Relaxed point defects in AuAgGa2Te2Se2 (C2)

Each is one defect in a periodic cell, named by the atoms that it adds and removes. Nearby atoms may have rearranged, and its site needn't be the most stable one. Unless it was free, the lattice is the bulk crystal's, which may come from another functional.

One Se vacancy (Ag6Au6Ga12Se11Te12, charge -2), loosely relaxed in r2SCAN+rVV10:
47
Lattice="-8.8129 5.7585 -4.3296 -8.8129 -5.7585 -4.3296 -8.496 0 8.6106" pbc="T T T"
Au -18.206 0.092 -7.81
Te -15.545 1.793 -4.563
Te -10.641 1.227 -4.457
Te -11.147 -3.905 -4.219
Ga -17.549 0.04 -4.22
Au -13.222 0.598 -4.245
Au -22.018 0.017 -4.095
Ga -8.292 -0.578 -3.98
Ag -6.704 -2.253 -2.735
Ag -10.836 3.256 -2.652
Ag -15.141 -2.728 -2.515
Se -17.493 -1.415 -2.256
Ga -15.078 3.07 -2.338
Se -13.127 4.515 -2.252
Ga -6.329 2.993 -2.248
Se -13.026 -1.251 -2.118
Ga -10.483 -2.064 -1.991
Se -4.148 -1.524 -1.841
Se -8.432 4.277 -1.82
Te -6.61 1.278 -0.264
Te -10.871 -4.357 -0.239
Te -15.255 1.578 -0.192
Te -11.091 1.653 -0.157
Te -15.326 -4.206 -0.118
Ga -13.216 -0.025 -0.09
Au -17.624 0.124 -0.148
Te -19.743 1.704 -0.077
Ga -21.795 0.043 0.041
Ga -4.281 0.121 0.007
Au -9.415 -0.114 0.7
Ag -10.951 -2.576 1.799
Ag -19.334 -2.652 1.925
Ag -15.221 3.361 1.883
Ga -15.174 -2.705 2.01
Se -13.2 -1.249 2.019
Se -21.703 -1.291 2.073
Se -17.08 -1.254 2.131
Ga -10.754 3.01 2.106
Ga -19.334 2.962 2.179
Se -17.511 4.583 2.16
Se -12.747 4.393 2.361
Se -8.418 -1.529 2.452
Te -15.231 -4.391 4.08
Te -10.821 1.365 4.16
Te -15.195 1.693 4.164
Ga -8.624 0 4.378
Au -13.285 -0.02 4.851

One Se vacancy (Ag6Au6Ga12Se11Te12, charge -1, atomic moments summing to 0.7 μB), loosely relaxed in r2SCAN+rVV10:
47
Lattice="-8.8129 5.7585 -4.3296 -8.8129 -5.7585 -4.3296 -8.496 0 8.6106" pbc="T T T"
Au -18.108 0.014 -7.966
Te -15.55 1.844 -4.545
Te -11.122 -4.064 -4.402
Te -10.719 1.262 -4.446
Ga -17.542 0.09 -4.257
Au -13.289 0.543 -4.318
Au -21.992 0.047 -4.101
Ga -8.614 -0.596 -3.962
Ag -6.81 -2.066 -2.732
Ag -10.822 3.24 -2.589
Ag -15.163 -2.698 -2.502
Ga -10.627 -2.32 -2.326
Se -17.511 -1.377 -2.288
Ga -15.064 3.058 -2.279
Se -12.955 -1.267 -2.172
Ga -6.354 2.99 -2.227
Se -13.105 4.496 -2.195
Se -4.125 -1.594 -1.799
Se -8.438 4.301 -1.834
Te -10.866 -4.245 -0.306
Au -17.582 0.179 -0.17
Te -6.605 1.27 -0.225
Te -15.186 1.518 -0.168
Te -15.314 -4.152 -0.085
Ga -13.11 -0.05 -0.099
Te -11.023 1.632 -0.144
Te -19.724 1.716 -0.107
Ga -4.323 0.036 0.041
Ga -21.805 0.089 0.048
Au -9.321 -0.055 0.817
Ag -19.365 -2.536 1.814
Ag -10.904 -2.503 1.77
Ga -15.148 -2.667 2.049
Se -13.177 -1.22 2.028
Ag -15.161 3.249 1.96
Se -21.728 -1.281 2.064
Ga -19.283 2.962 2.149
Ga -10.758 3.011 2.119
Se -17.092 -1.242 2.171
Se -17.427 4.536 2.192
Se -12.763 4.427 2.338
Se -8.385 -1.533 2.55
Te -15.221 -4.296 4.152
Te -10.848 1.347 4.167
Te -15.25 1.587 4.239
Ga -8.604 0.039 4.439
Au -13.344 -0.062 4.979

One Te vacancy (Ag6Au6Ga12Se12Te11, charge +2), loosely relaxed in r2SCAN+rVV10:
47
Lattice="-8.8129 5.7585 -4.3296 -8.8129 -5.7585 -4.3296 -8.496 0 8.6106" pbc="T T T"
Ga -9.323 -0.46 -4.444
Te -15.423 1.691 -4.385
Te -11.22 -4.066 -4.303
Ga -17.513 0.082 -4.331
Au -13.31 0.097 -4.274
Te -10.932 1.552 -4.338
Au -22.206 -0.042 -3.717
Ag -15.142 -2.868 -2.643
Ag -6.657 -2.456 -2.361
Se -17.448 -1.478 -2.432
Se -9.013 -1.259 -2.253
Ag -10.822 3.415 -2.307
Se -13.161 4.604 -2.253
Ga -15.012 3.055 -2.221
Ga -10.952 -2.745 -2.084
Se -12.984 -1.389 -2.078
Se -8.408 4.556 -2.058
Ga -6.315 3.474 -1.607
Au -17.702 0.327 -0.715
Te -6.714 1.218 -0.45
Te -15.271 1.448 -0.171
Te -10.96 -4.422 -0.082
Te -15.289 -4.118 -0.076
Ga -13.13 -0.003 -0.078
Ga -4.416 0.003 -0.085
Te -11.048 1.645 -0.062
Te -19.778 1.72 -0.094
Ga -21.826 0.108 0.043
Au -0.345 0.096 0.012
Au -9.335 -0.013 0.95
Ag -15.087 3.45 1.623
Ag -10.706 -2.52 1.844
Se -13.111 -1.368 1.949
Ga -15.139 -2.714 2.132
Se -21.583 -1.281 2.052
Se -16.913 -1.026 2.095
Ga -19.501 3.038 2.117
Ag -19.075 -2.451 2.192
Ga -10.706 2.99 2.159
Se -17.441 4.376 2.172
Se -12.792 4.241 2.535
Se -8.334 -1.492 2.587
Au -12.435 -0.318 4.064
Te -15.212 -4.279 4.208
Te -10.645 1.594 4.394
Ga -8.549 0.034 4.492
Se -12.703 -1.344 6.495

One Te vacancy (Ag6Au6Ga12Se12Te11, charge -2), loosely relaxed in r2SCAN+rVV10:
47
Lattice="-8.8129 5.7585 -4.3296 -8.8129 -5.7585 -4.3296 -8.496 0 8.6106" pbc="T T T"
Au -18.215 -0.082 -7.776
Au -13.155 0.59 -4.404
Te -10.656 1.44 -4.429
Te -11.203 -4.194 -4.292
Te -15.494 1.688 -4.26
Ga -17.506 -0.026 -4.197
Au -22.011 -0.09 -3.906
Ga -6.114 3.195 -2.636
Se -8.803 -1.529 -2.468
Ag -15.143 -2.662 -2.42
Ag -6.327 -2.736 -2.417
Ag -10.831 3.272 -2.405
Se -13.218 4.431 -2.197
Ga -10.907 -2.712 -2.129
Se -17.471 -1.363 -2.146
Ga -15.266 3.091 -2.061
Se -12.874 -1.272 -2.043
Se -8.318 4.262 -1.771
Au -8.791 0.37 -0.786
Te -6.403 1.534 -0.337
Te -15.276 -4.282 -0.119
Te -10.972 1.653 -0.066
Te -10.87 -4.307 -0.017
Ga -4.462 -0.132 0.01
Ga -13.04 -0.034 0.033
Ga -21.588 0.126 0.006
Te -19.505 1.705 -0.048
Te -15.168 1.51 0.052
Au -17.465 0.029 0.278
Ag -19.645 -2.896 1.827
Ga -15.053 -2.809 2.017
Ag -10.814 -2.392 2.007
Se -17.246 -1.722 2.102
Se -13.207 -1.234 2.121
Se -21.527 -1.105 2.106
Se -8.392 -1.231 2.235
Ga -10.601 2.907 2.2
Ga -19.436 3.094 2.182
Ag -15.115 3.232 2.248
Se -17.442 4.517 2.158
Se -12.664 4.267 2.463
Ga -16.961 -0.201 3.999
Te -15.091 -4.467 4.083
Te -10.926 1.142 4.09
Ga -8.621 -0.077 4.35
Au -15.291 1.485 4.405
Se -12.626 -1.287 6.52

One Te vacancy (Ag6Au6Ga12Se12Te11, charge -1, atomic moments summing to 0.7 μB), loosely relaxed in r2SCAN+rVV10:
47
Lattice="-8.8129 5.7585 -4.3296 -8.8129 -5.7585 -4.3296 -8.496 0 8.6106" pbc="T T T"
Au -18.162 -0.086 -7.807
Te -11.098 -4.16 -4.372
Te -10.687 1.478 -4.432
Ga -17.444 -0.027 -4.253
Te -15.357 1.612 -4.339
Au -13.075 0.31 -4.047
Au -22.079 -0.007 -3.771
Ga -6.185 3.01 -2.509
Ag -6.362 -2.66 -2.437
Ag -15.208 -2.622 -2.413
Se -8.768 -1.409 -2.364
Ag -10.922 3.34 -2.449
Ga -10.843 -2.721 -2.184
Se -17.513 -1.34 -2.172
Ga -15.246 3.093 -2.172
Se -13.253 4.513 -2.2
Se -12.866 -1.35 -2.013
Se -8.358 4.179 -1.815
Au -8.79 0.273 -0.377
Te -6.38 1.493 -0.266
Te -10.847 -4.351 -0.089
Te -15.285 -4.218 -0.104
Te -15.225 1.435 -0.098
Te -19.608 1.67 -0.079
Te -10.994 1.685 -0.101
Ga -4.346 -0.106 -0.009
Ga -13.038 0.003 0.024
Ga -21.688 0.075 0.049
Au -17.628 -0.025 0.307
Ag -19.594 -2.74 1.756
Ag -10.83 -2.458 1.928
Ag -15.123 3.225 1.975
Ga -15.039 -2.766 2.064
Se -21.656 -1.163 2.138
Se -13.176 -1.2 2.122
Ga -19.431 3.088 2.121
Se -17.431 4.494 2.101
Se -17.175 -1.586 2.246
Se -8.425 -1.266 2.178
Ga -10.63 2.913 2.164
Se -12.724 4.241 2.48
Te -15.14 -4.444 4.105
Te -10.88 1.189 4.093
Ga -16.969 -0.038 4.156
Au -15.015 1.479 4.218
Ga -8.598 -0.072 4.305
Se -12.617 -1.285 6.506

One Ag vacancy (Ag5Au6Ga12Se12Te12, charge -1), loosely relaxed in r2SCAN+rVV10:
47
Lattice="-8.8129 5.7585 -4.3296 -8.8129 -5.7585 -4.3296 -8.496 0 8.6106" pbc="T T T"
Au -17.897 0.05 -8.198
Au -13.231 0.413 -4.806
Ga -17.596 -0.088 -4.376
Te -15.547 1.58 -4.257
Te -11.16 -4.144 -4.234
Ga -8.929 0.009 -4.214
Te -10.98 1.641 -4.078
Se -17.499 -1.478 -2.362
Se -13.113 4.174 -2.371
Ag -14.975 -2.648 -2.202
Ag -6.329 -2.61 -2.209
Se -8.796 -1.428 -2.233
Ga -10.914 -2.7 -2.054
Ga -15.274 3.055 -2.112
Ga -6.492 3.062 -2.074
Se -12.826 -1.203 -2.018
Se -8.64 4.197 -1.959
Au -17.656 0.344 -0.639
Au -9.033 0.41 -0.461
Te -11.184 1.805 -0.079
Te -10.968 -4.387 -0.047
Ga -4.391 -0.096 0.032
Ga -21.791 -0.036 0.01
Te -6.535 1.428 -0.006
Te -15.277 1.468 -0.005
Te -15.464 -4.105 0.106
Ga -13.083 -0.012 0.073
Te -19.766 1.648 0.161
Se -13.022 -1.498 2.02
Se -21.709 -1.415 2.025
Ag -10.534 -2.738 2.108
Ag -19.242 -2.616 2.08
Ag -15.051 3.248 2.097
Se -17.445 4.473 2.147
Ga -10.819 3.031 2.175
Ga -15.164 -2.694 2.3
Se -17.08 -1.191 2.323
Se -8.396 -1.22 2.26
Ga -19.446 3.074 2.34
Se -12.74 4.531 2.274
Au -4.617 0.202 3.679
Au -13.141 0.212 3.903
Te -15.164 -4.355 4.324
Te -10.773 1.458 4.275
Ga -8.654 -0.082 4.371
Te -15.294 1.618 4.392
Se -12.599 -1.235 6.542

One Ga vacancy (Ag6Au6Ga11Se12Te12, charge -3), loosely relaxed in r2SCAN+rVV10:
47
Lattice="-8.8129 5.7585 -4.3296 -8.8129 -5.7585 -4.3296 -8.496 0 8.6106" pbc="T T T"
Se -13.361 -1.233 -6.504
Te -11.019 1.314 -4.442
Te -15.495 1.662 -4.368
Ga -17.617 0.009 -4.256
Au -9.252 -5.592 -4.249
Te -11.258 -3.947 -3.942
Au -13.82 -0.031 -3.406
Ag -6.414 -2.495 -2.456
Se -8.83 -1.557 -2.536
Ag -15.006 -2.587 -2.398
Ag -10.894 3.103 -2.36
Se -17.463 -1.441 -2.26
Se -13.213 4.469 -2.268
Ga -15.24 3.132 -2.194
Ga -6.52 3.098 -2.112
Se -8.552 4.445 -2.005
Se -12.676 -1.493 -1.812
Au -9 0.219 -0.799
Te -10.727 -4.182 -0.323
Au -17.613 0.118 -0.175
Te -6.566 1.382 -0.124
Te -15.249 1.531 -0.08
Te -15.314 -4.171 -0.027
Ga -21.81 -0.036 0.01
Ga -13.161 -0.047 0
Ga -4.272 0.052 -0.029
Te -19.762 1.65 -0.03
Te -11.059 1.606 0.057
Au -12.991 -5.442 0.206
Ag -10.582 -2.682 1.905
Ag -15.104 3.24 2.025
Ga -15.163 -2.699 2.127
Se -13.067 -1.421 2.053
Se -17.472 4.427 2.144
Se -17.146 -1.283 2.168
Ga -19.493 3.012 2.19
Ga -10.715 3.026 2.209
Ag -19.541 -2.664 2.277
Se -8.411 -1.212 2.297
Se -12.723 4.413 2.301
Au -13.052 0.165 4.075
Te -15.183 -4.384 4.155
Ga -17.245 -0.017 4.277
Te -15.21 1.676 4.318
Ga -8.584 -0.037 4.398
Te -10.707 1.515 4.356
Se -12.621 -1.284 6.535

One Ga vacancy (Ag6Au6Ga11Se12Te12, charge -2, atomic moments summing to 0.7 μB), loosely relaxed in r2SCAN+rVV10:
47
Lattice="-8.8129 5.7585 -4.3296 -8.8129 -5.7585 -4.3296 -8.496 0 8.6106" pbc="T T T"
Se -13.216 -1.351 -6.425
Te -11.042 1.294 -4.436
Te -15.598 1.674 -4.351
Ga -17.608 -0.103 -4.275
Ga -8.761 -0.039 -4.297
Te -11.251 -3.953 -3.689
Au -13.922 -0.029 -3.352
Ag -6.319 -2.432 -2.46
Ag -14.963 -2.626 -2.373
Se -8.748 -1.49 -2.431
Ag -10.512 2.93 -2.324
Se -13.131 4.203 -2.338
Se -17.44 -1.453 -2.236
Ga -15.291 3.065 -2.149
Se -21.436 -1.119 -2.023
Ga -6.422 3.051 -1.993
Se -8.408 4.455 -1.999
Se -12.677 -1.422 -1.794
Au -9.204 0.289 -0.772
Au -17.67 0.299 -0.359
Te -10.859 -4.356 -0.309
Te -15.421 -4.108 0.034
Ga -13.202 -0.042 0.047
Te -6.579 1.313 -0.048
Te -15.289 1.55 0.013
Te -19.835 1.721 0.017
Ga -21.798 -0.079 0.129
Ga -4.285 0.002 0.082
Te -11.16 1.705 0.146
Ag -10.555 -2.718 1.863
Se -13.035 -1.479 2.044
Se -17.384 4.373 2.011
Ag -14.832 3.295 2.078
Se -17.071 -1.275 2.211
Se -8.411 -1.207 2.227
Ga -15.141 -2.76 2.272
Ga -19.482 3.047 2.252
Ga -10.748 3.101 2.314
Ag -19.304 -2.781 2.397
Au -13.189 0.31 3.834
Au -4.472 0.254 3.809
Te -15.219 -4.448 4.286
Ga -8.646 -0.025 4.305
Te -10.789 1.484 4.384
Te -15.292 1.765 4.356
Se -12.559 -1.196 6.596
Au -9.186 0.398 7.986

One Au vacancy (Ag6Au5Ga12Se12Te12, charge -1), relaxed in r2SCAN+rVV10:
47
Lattice="-8.8129 5.7585 -4.3296 -8.8129 -5.7585 -4.3296 -8.496 0 8.6106" pbc="T T T"
Au -13.51 0.383 -4.946
Te -11.053 1.458 -4.353
Ga -17.618 -0.055 -4.281
Ga -8.899 -0.042 -4.328
Te -10.886 -4.41 -4.153
Te -15.629 1.696 -4.194
Se -8.81 -1.501 -2.362
Se -13.125 4.303 -2.361
Ag -6.351 -2.781 -2.323
Se -17.512 -1.46 -2.292
Ga -10.956 -2.764 -2.151
Ag -15.002 -2.568 -2.228
Ag -10.621 3.099 -2.189
Ga -6.563 3.081 -2.075
Se -12.812 -1.189 -2.034
Ga -15.237 3.091 -2.035
Se -8.479 4.574 -2.044
Au -8.905 0.298 -0.606
Au -17.547 0.26 -0.382
Te -10.926 -4.275 0.012
Ga -21.849 -0.007 -0.02
Ga -4.322 0.021 -0.025
Te -15.19 1.486 0.047
Te -6.524 1.466 -0.006
Te -15.448 -4.078 0.076
Ga -13.083 -0.092 0.095
Te -19.758 1.613 0.066
Te -11.055 1.613 0.13
Se -21.733 -1.467 1.965
Ag -10.564 -2.552 2.125
Se -13.058 -1.435 2.13
Ag -15.136 3.304 2.132
Se -17.107 -1.256 2.221
Ga -19.461 3.102 2.188
Se -17.513 4.543 2.187
Se -12.77 4.521 2.25
Ag -19.312 -2.733 2.296
Ga -15.154 -2.743 2.305
Se -8.351 -1.185 2.311
Ga -10.83 3.071 2.283
Au -4.496 0.322 3.758
Te -15.311 -4.493 4.225
Au -13.165 0.183 4.173
Ga -8.647 -0.053 4.41
Te -10.78 1.48 4.35
Te -15.343 1.638 4.378
Se -12.692 -1.299 6.545

One interstitial Se atom (Ag6Au6Ga12Se13Te12, charge -2), loosely relaxed in r2SCAN+rVV10:
49
Lattice="-8.8129 5.7585 -4.3296 -8.8129 -5.7585 -4.3296 -8.496 0 8.6106" pbc="T T T"
Se -13.223 -1.333 -6.385
Se -17.125 -1.176 -6.273
Te -11.08 1.501 -4.455
Au -13.659 0.21 -4.343
Ga -17.527 0.049 -4.18
Te -15.65 1.889 -4.172
Te -11.227 -3.967 -4.142
Au -22.221 0.125 -3.284
Ag -10.594 3.473 -2.622
Se -8.756 -1.215 -2.536
Ag -15.044 -2.718 -2.273
Ag -6.404 -2.514 -2.261
Se -13.136 4.456 -2.305
Se -17.332 -1.309 -2.152
Se -12.945 -1.191 -2.132
Ga -6.457 3.053 -2.078
Ga -15.118 3.147 -1.926
Ga -10.877 -2.511 -1.776
Au -9.16 0.724 -0.825
Te -11.077 -5.007 -0.534
Au -17.4 0.419 -0.168
Te -6.614 1.388 -0.077
Te -11.232 2.171 -0.056
Ga -4.378 0.022 0.031
Te -14.919 1.379 -0.021
Te -19.687 1.697 -0.009
Ga -12.606 -0.224 0.108
Au -0.489 0.038 0.097
Te -15.312 -4.094 0.166
Ga -21.773 0.109 0.267
Se -10.466 -1.451 0.41
Ag -11.538 -3.476 1.719
Ag -14.934 3.382 1.788
Ag -19.435 -2.72 2.041
Se -17.283 -1.214 2.114
Se -13.295 -1.466 2.221
Ga -10.491 3.053 2.243
Ga -19.503 3.17 2.153
Se -17.389 4.401 2.238
Ga -15.361 -2.64 2.349
Se -8.269 -1.329 2.613
Se -12.617 4.263 2.786
Ga -17.334 0.141 4.113
Au -13.232 0.226 4.141
Te -10.68 1.372 4.24
Te -15.29 1.84 4.248
Te -15.243 -4.362 4.364
Ga -8.493 -0.037 4.53
Se -12.647 -1.146 6.519

One interstitial Se atom (Ag6Au6Ga12Se13Te12, charge -1, atomic moments summing to 0.7 μB), loosely relaxed in r2SCAN+rVV10:
49
Lattice="-8.8129 5.7585 -4.3296 -8.8129 -5.7585 -4.3296 -8.496 0 8.6106" pbc="T T T"
Se -13.221 -1.326 -6.408
Se -17.186 -1.207 -6.241
Au -13.635 0.237 -4.389
Te -11.077 1.516 -4.42
Te -11.19 -4.005 -4.185
Ga -17.504 0.075 -4.174
Te -15.623 1.905 -4.191
Au -22.287 0.08 -3.318
Se -8.718 -1.304 -2.558
Ag -10.721 3.498 -2.565
Ag -15.073 -2.713 -2.262
Ag -6.328 -2.558 -2.297
Se -17.336 -1.301 -2.161
Se -12.976 -1.189 -2.183
Se -13.174 4.562 -2.211
Ga -6.459 3.093 -2.102
Ga -10.908 -2.516 -1.918
Ga -15.119 3.157 -1.94
Au -9.044 0.482 -0.675
Te -11.061 -4.893 -0.43
Au -17.406 0.39 -0.166
Te -6.578 1.429 -0.09
Te -11.098 2.06 -0.06
Ga -4.369 0.015 0.045
Te -14.936 1.403 -0.019
Te -19.672 1.693 0.011
Te -15.332 -4.092 0.146
Ga -12.726 -0.189 0.054
Au -0.456 -0.024 0.189
Ga -21.755 0.103 0.235
Se -10.531 -1.43 0.294
Ag -11.566 -3.383 1.767
Ag -14.982 3.361 1.827
Ag -19.406 -2.672 2.036
Se -17.252 -1.192 2.146
Se -13.292 -1.42 2.208
Ga -10.497 3.066 2.239
Ga -19.487 3.169 2.172
Se -17.399 4.43 2.242
Ga -15.342 -2.649 2.338
Se -8.322 -1.388 2.599
Se -12.621 4.261 2.736
Ga -17.34 0.149 4.15
Au -13.192 0.264 4.154
Te -10.67 1.402 4.248
Te -15.224 -4.382 4.337
Te -15.29 1.826 4.26
Ga -8.508 -0.052 4.502
Se -12.626 -1.144 6.535

One interstitial Te atom (Ag6Au6Ga12Se12Te13, charge -2), loosely relaxed in r2SCAN+rVV10:
49
Lattice="-8.8129 5.7585 -4.3296 -8.8129 -5.7585 -4.3296 -8.496 0 8.6106" pbc="T T T"
Se -13.363 -0.988 -6.414
Te -11.039 -4.092 -4.461
Te -11.038 1.481 -4.427
Ga -17.402 0.04 -4.322
Ga -8.777 0.18 -4.291
Te -15.332 1.701 -4.344
Au -8.979 5.718 -4.221
Au -13.407 -0.061 -3.745
Au -22.772 0.028 -3.307
Ag -15.175 -2.436 -2.808
Ag -10.819 3.206 -2.327
Ga -6.333 3.191 -2.311
Se -13.176 4.584 -2.292
Ga -10.703 -2.85 -2.248
Ag -6.465 -2.278 -2.179
Se -17.356 -1.135 -2.182
Se -8.933 -1.11 -2.185
Ga -14.938 2.895 -2.038
Se -8.448 4.447 -2.045
Se -12.785 -1.649 -1.934
Se -17.032 3.277 -0.974
Au -10.353 0.625 -0.922
Te -6.494 1.445 -0.435
Te -10.843 -4.431 -0.172
Te -15.027 0.957 -0.221
Te -15.506 -4.011 -0.114
Te -19.82 1.763 -0.101
Ga -12.726 -0.117 0.026
Ga -4.333 0.049 -0.038
Ga -21.956 0.246 0.124
Te -11.704 2.564 0.297
Au -18.109 0.035 0.78
Ag -10.09 -2.399 1.462
Te -8.793 0.13 1.607
Ag -15.094 3.104 1.587
Ag -19.59 -2.225 1.995
Ga -9.769 2.53 1.996
Ga -14.902 -2.696 2.07
Se -12.731 -1.52 2.058
Ga -19.512 3.139 2.127
Se -17.444 4.439 2.157
Se -17.023 -1.379 2.47
Se -12.847 4.436 2.682
Au -13.033 0.405 3.679
Te -15.22 1.789 4.117
Te -15.26 -4.022 4.322
Ga -8.762 -0.085 4.279
Te -10.776 1.714 4.337
Se -12.595 -1.117 6.478

One interstitial Ag atom (Ag7Au6Ga12Se12Te12, charge +1), loosely relaxed in r2SCAN+rVV10:
49
Lattice="-8.8129 5.7585 -4.3296 -8.8129 -5.7585 -4.3296 -8.496 0 8.6106" pbc="T T T"
Se -13.19 -1.23 -6.457
Te -10.928 1.404 -4.536
Te -15.437 1.756 -4.454
Te -11.07 -4.066 -4.402
Ga -17.471 0.094 -4.296
Au -13.441 0.071 -4.063
Au -9.251 5.653 -3.783
Au -22.287 -0.071 -3.669
Ag -6.386 -2.521 -2.578
Ag -10.819 3.283 -2.583
Ag -15.022 -2.629 -2.512
Se -8.782 -1.326 -2.467
Se -17.375 -1.367 -2.314
Ga -15.081 3.165 -2.296
Ga -10.805 -2.711 -2.196
Ga -6.282 3.026 -2.243
Se -13.125 4.577 -2.193
Se -12.81 -1.294 -2.005
Se -4.091 -1.392 -1.911
Se -8.408 4.289 -1.869
Ag -9.139 1.134 -1.584
Au -17.724 0.401 -0.519
Te -10.922 -4.41 -0.186
Te -6.52 1.378 -0.224
Te -15.274 1.546 -0.23
Te -15.27 -4.107 -0.102
Te -19.832 1.846 -0.093
Ga -4.303 0.054 0.047
Ga -13.227 -0.024 0.051
Ga -21.796 0.132 0.122
Te -11.286 1.838 0.057
Au -9.579 0.025 0.948
Ag -10.831 -2.513 1.74
Ag -15.122 3.329 1.812
Ag -19.317 -2.436 1.907
Se -17.028 -1.188 1.985
Ga -15.122 -2.698 2.115
Se -13.134 -1.264 2.125
Ga -19.298 3.128 2.098
Se -17.382 4.594 2.202
Ga -10.601 3.095 2.289
Se -8.425 -1.44 2.533
Se -12.673 4.35 2.576
Te -15.25 -4.398 4.115
Ga -17.234 -0.023 4.068
Te -15.167 1.688 4.151
Te -10.778 1.429 4.275
Ga -8.566 0.1 4.445
Au -13.273 -0.073 4.685

One interstitial Ga atom (Ag6Au6Ga13Se12Te12, charge +3), loosely relaxed in r2SCAN+rVV10:
49
Lattice="-8.8129 5.7585 -4.3296 -8.8129 -5.7585 -4.3296 -8.496 0 8.6106" pbc="T T T"
Au -13.448 -0.02 -4.485
Te -11.216 -3.97 -4.392
Te -11.058 1.358 -4.367
Ga -8.848 0.037 -4.311
Ga -17.525 0.075 -4.286
Te -15.455 1.674 -4.296
Ag -10.573 3.153 -2.412
Se -17.647 -1.389 -2.276
Se -13.038 4.328 -2.278
Ag -6.534 -2.494 -2.238
Se -8.953 -1.281 -2.236
Ga -6.514 3.17 -2.228
Ag -15.231 -2.916 -2.142
Ga -11.011 -2.67 -2.141
Se -13.089 -1.351 -2.062
Ga -15.1 3.026 -2.12
Se -4.158 -1.32 -2.029
Se -8.475 4.576 -2.02
Au -9.032 0.542 -0.401
Au -13.163 -5.602 -0.279
Te -6.456 1.413 -0.183
Te -15.388 1.419 -0.085
Te -11.331 1.72 -0.051
Te -10.852 -4.217 -0.032
Au -17.772 -0.128 0.028
Ga -13.3 -0.104 0.018
Ga -4.251 -0.063 0.049
Te -19.735 1.644 -0.048
Ga -21.857 0.109 0.079
Au -0.412 0.106 0.082
Te -15.34 -4.209 0.241
Ag -19.281 -2.656 1.648
Ag -10.574 -2.441 2.029
Se -21.689 -1.433 1.981
Ga -8.56 1.299 1.974
Ag -15.03 3.085 2.006
Se -13.003 -1.331 2.096
Ga -11.033 3.3 2.068
Ga -19.526 2.947 2.182
Ga -15.042 -2.622 2.319
Se -17.089 -1.312 2.293
Se -17.441 4.248 2.341
Se -12.961 4.647 2.273
Se -8.286 -1.234 2.529
Te -10.649 1.284 3.942
Te -15.238 -4.273 4.316
Te -15.224 1.613 4.331
Au -13.15 -0.007 4.418
Ga -8.534 -0.16 4.736

One interstitial Ga atom (Ag6Au6Ga13Se12Te12, charge +1), relaxed in r2SCAN+rVV10:
49
Lattice="-8.8129 5.7585 -4.3296 -8.8129 -5.7585 -4.3296 -8.496 0 8.6106" pbc="T T T"
Se -13.365 -1.175 -6.462
Te -11.034 1.302 -4.488
Te -11.09 -4.038 -4.428
Te -15.491 1.77 -4.439
Ga -17.532 0.107 -4.251
Au -13.646 0.009 -3.888
Au -9.229 5.686 -3.917
Au -22.268 -0.094 -3.609
Ag -6.294 -2.611 -2.594
Ag -15.254 -2.526 -2.582
Ag -10.969 3.267 -2.623
Se -8.743 -1.451 -2.364
Ga -6.501 3.171 -2.337
Ga -10.837 -2.76 -2.185
Ga -15.169 3.116 -2.221
Se -17.437 -1.103 -2.147
Se -13.223 4.58 -2.123
Se -12.884 -1.41 -1.963
Se -8.584 4.346 -1.883
Se -4.045 -1.494 -1.773
Au -9.389 0.424 -0.867
Te -6.458 1.378 -0.354
Te -15.375 1.42 -0.24
Te -10.958 -4.352 -0.124
Te -15.303 -4.162 -0.094
Te -19.706 1.734 -0.123
Te -11.328 1.911 -0.076
Ga -13.191 0.025 0
Ga -21.762 0.072 0.039
Ga -4.257 0.027 0.142
Au -17.896 -0.015 0.582
Ga -8.505 1.147 1.575
Ag -19.612 -2.452 1.734
Ag -14.926 3.299 1.657
Ag -10.767 -2.447 1.822
Ga -14.956 -2.696 2.051
Se -13.087 -1.173 2.094
Ga -19.278 2.984 2.129
Ga -10.346 2.904 2.224
Se -17.315 4.407 2.264
Se -17.106 -1.524 2.359
Se -8.436 -1.303 2.471
Se -12.566 4.242 2.55
Te -15.174 -4.398 4.051
Te -15.208 1.655 4.134
Ga -17.284 0.013 4.26
Te -10.869 1.276 4.253
Ga -8.61 0.006 4.598
Au -13.436 -0.001 5.081

One interstitial Ga atom (Ag6Au6Ga13Se12Te12, charge +2, atomic moments summing to 0.7 μB), loosely relaxed in r2SCAN+rVV10:
49
Lattice="-8.8129 5.7585 -4.3296 -8.8129 -5.7585 -4.3296 -8.496 0 8.6106" pbc="T T T"
Au -13.543 0.075 -4.39
Te -11.071 1.373 -4.381
Te -15.546 1.768 -4.353
Te -11.179 -4.053 -4.302
Ga -17.571 0.097 -4.264
Ag -6.374 -2.519 -2.417
Se -8.872 -1.401 -2.363
Ag -10.663 3.127 -2.366
Ag -15.171 -2.863 -2.27
Se -17.483 -1.343 -2.267
Ga -6.565 3.186 -2.271
Se -13.103 4.345 -2.189
Ga -10.98 -2.685 -2.112
Se -13.008 -1.32 -2.08
Ga -15.172 3.058 -2.146
Se -8.536 4.568 -1.999
Se -4.065 -1.388 -1.887
Au -9.055 0.458 -0.645
Te -6.43 1.381 -0.28
Au -17.674 0.024 -0.058
Te -15.301 1.444 -0.115
Te -10.929 -4.228 -0.003
Ga -13.218 -0.094 0.01
Au -0.331 0.053 0.019
Te -19.719 1.685 -0.047
Te -11.255 1.721 0.013
Te -15.369 -4.204 0.142
Ga -4.265 -0.067 0.14
Ga -21.796 0.083 0.056
Ga -8.478 1.194 1.745
Ag -19.42 -2.647 1.886
Ag -14.86 3.199 1.889
Ag -10.765 -2.387 2.018
Se -21.775 -1.356 2.045
Ga -15.097 -2.631 2.211
Se -17.155 -1.319 2.206
Se -13.136 -1.212 2.157
Ga -19.381 2.954 2.175
Se -17.332 4.288 2.235
Ga -10.741 3.094 2.256
Se -12.697 4.533 2.338
Se -8.4 -1.275 2.518
Te -15.189 -4.323 4.205
Ga -17.385 -0.003 4.228
Te -10.881 1.303 4.214
Te -15.317 1.663 4.243
Au -4.422 0.008 4.317
Ga -8.668 -0.034 4.647
Au -13.41 0 4.81
